Relaxed surfaces of LuPb3 (Pm-3m)

Miller indices refer to the conventional cell with roughly a = 4.8 Å. A slab's termination, or an adsorbate's site, needn't be the most stable one. Unless it was free, the lattice is the bulk crystal's, which may come from another functional.

A (111) slab (6 Lu and 18 Pb atoms), relaxed in r2SCAN:
24
Lattice="6.8252 0 0 3.4126 5.9108 0 0 0 29.1718" pbc="T T F"
Pb 5.193 2.998 7.532
Pb 8.457 2.998 7.532
Pb 6.825 5.825 7.532
Lu 0 0 7.991
Pb 1.764 1.018 10.392
Pb 5.061 1.018 10.392
Pb 3.413 3.874 10.392
Lu 6.825 3.941 10.525
Lu 3.413 1.97 13.141
Pb 6.825 1.963 13.213
Pb 5.112 4.929 13.213
Pb 8.538 4.929 13.213
Lu 0 0 16.031
Pb 3.413 0.007 15.959
Pb 1.713 2.952 15.959
Pb 5.112 2.952 15.959
Lu 6.825 3.941 18.647
Pb 1.649 0.952 18.78
Pb 5.177 0.952 18.78
Pb 3.413 4.007 18.78
Lu 3.413 1.97 21.18
Pb 6.825 2.056 21.64
Pb 5.193 4.883 21.64
Pb 8.457 4.883 21.64

A (110) slab (10 Lu and 30 Pb atoms), relaxed in r2SCAN:
40
Lattice="6.8252 0 0 0 9.6523 0 0 0 32.3029" pbc="T T F"
Pb 3.413 0 7.804
Lu 0 0 8.375
Pb 1.821 2.462 9.273
Pb 5.004 2.462 9.273
Pb 1.821 7.19 9.273
Pb 5.004 7.19 9.273
Pb 0 4.826 10.94
Lu 3.413 4.826 10.978
Pb 0 0 11.314
Lu 3.413 0 11.299
Pb 1.702 2.479 12.709
Pb 5.123 2.479 12.709
Pb 1.702 7.173 12.709
Pb 5.123 7.173 12.709
Lu 0 4.826 14.438
Pb 3.413 4.826 14.437
Lu 0 0 14.476
Pb 3.413 0 14.524
Pb 1.706 2.413 16.151
Pb 5.119 2.413 16.151
Pb 1.706 7.239 16.151
Pb 5.119 7.239 16.151
Pb 0 4.826 17.779
Lu 3.413 4.826 17.827
Pb 0 0 17.866
Lu 3.413 0 17.865
Pb 1.71 2.347 19.594
Pb 5.115 2.347 19.594
Pb 1.71 7.305 19.594
Pb 5.115 7.305 19.594
Lu 0 4.826 21.004
Pb 3.413 4.826 20.989
Lu 0 0 21.325
Pb 3.413 0 21.363
Pb 1.592 2.364 23.03
Pb 5.234 2.364 23.03
Pb 1.592 7.289 23.03
Pb 5.234 7.289 23.03
Lu 3.413 4.826 23.928
Pb 0 4.826 24.498

A (221) slab (14 Lu and 42 Pb atoms), relaxed in r2SCAN:
56
Lattice="6.8252 0 0 0 20.4755 0 0 0 26.501" pbc="T T F"
Pb 1.835 1.552 7.676
Pb 4.99 1.552 7.676
Pb 3.413 9.132 8.358
Pb 0 19.305 8.436
Lu 0 8.902 8.923
Lu 3.413 19.258 9.025
Pb 1.821 6.313 9.07
Pb 5.004 6.313 9.07
Pb 1.611 16.535 9.317
Pb 5.214 16.535 9.317
Pb 0 3.424 9.762
Pb 3.413 13.677 9.94
Lu 3.413 3.517 10.03
Lu 0 13.842 10.417
Pb 1.76 10.94 10.631
Pb 5.065 10.94 10.631
Pb 1.65 0.656 10.88
Pb 5.175 0.656 10.88
Pb 0 7.857 11.689
Lu 3.413 8.069 11.697
Pb 3.413 18.189 11.865
Lu 0 18.329 11.896
Pb 1.693 5.055 12.291
Pb 5.133 5.055 12.291
Pb 1.758 15.343 12.54
Pb 5.067 15.343 12.54
Lu 0 2.275 13.25
Pb 3.413 2.275 13.25
Pb 0 12.513 13.25
Lu 3.413 12.513 13.25
Pb 1.758 9.683 13.961
Pb 5.067 9.683 13.961
Pb 1.693 19.971 14.21
Pb 5.133 19.971 14.21
Lu 0 6.696 14.605
Pb 3.413 6.837 14.636
Lu 3.413 16.957 14.804
Pb 0 17.168 14.812
Pb 1.65 3.894 15.621
Pb 5.175 3.894 15.621
Pb 1.76 14.085 15.87
Pb 5.065 14.085 15.87
Lu 0 11.183 16.084
Lu 3.413 1.033 16.471
Pb 3.413 11.349 16.561
Pb 0 1.127 16.739
Pb 1.611 8.49 17.184
Pb 5.214 8.49 17.184
Pb 1.821 18.712 17.431
Pb 5.004 18.712 17.431
Lu 3.413 5.767 17.476
Lu 0 16.124 17.578
Pb 0 5.721 18.065
Pb 3.413 15.893 18.143
Pb 1.835 2.998 18.825
Pb 4.99 2.998 18.825

A (331) slab (10 Lu and 30 Pb atoms), relaxed in r2SCAN:
40
Lattice="6.8252 0 0 3.4126 14.8751 0 0 0 25.2047" pbc="T T F"
Pb 3.414 0.014 7.649
Pb 5.256 7.364 7.705
Pb 8.399 7.363 7.703
Lu 3.414 14.754 8.251
Pb 3.413 4.701 8.596
Pb 5.238 12.196 8.666
Pb 8.419 12.195 8.665
Lu 6.825 4.707 9.278
Pb 3.414 9.379 9.622
Pb 1.781 2.031 9.774
Pb 5.047 2.03 9.776
Lu 6.827 9.532 9.865
Pb 1.789 6.701 10.916
Pb 5.039 6.701 10.917
Pb 3.416 14.086 11.129
Lu 6.832 14.237 11.091
Pb 5.094 11.319 11.966
Pb 8.556 11.319 11.963
Lu 3.415 3.913 12.106
Pb 6.826 3.862 12.231
Pb 6.824 8.665 12.974
Lu 3.411 8.614 13.099
Pb 1.731 1.207 13.239
Pb 5.095 1.207 13.241
Lu 3.405 13.164 14.114
Pb 6.822 13.315 14.076
Pb 1.786 5.825 14.287
Pb 5.036 5.826 14.288
Lu 6.823 2.995 15.34
Pb 5.044 10.495 15.431
Pb 8.603 10.496 15.428
Pb 3.412 3.147 15.583
Lu 6.826 7.82 15.927
Pb 1.587 0.331 16.538
Pb 5.231 0.331 16.54
Pb 3.412 7.825 16.609
Lu 6.824 12.648 16.953
Pb 1.569 5.163 17.5
Pb 5.251 5.163 17.501
Pb 3.411 12.513 17.556
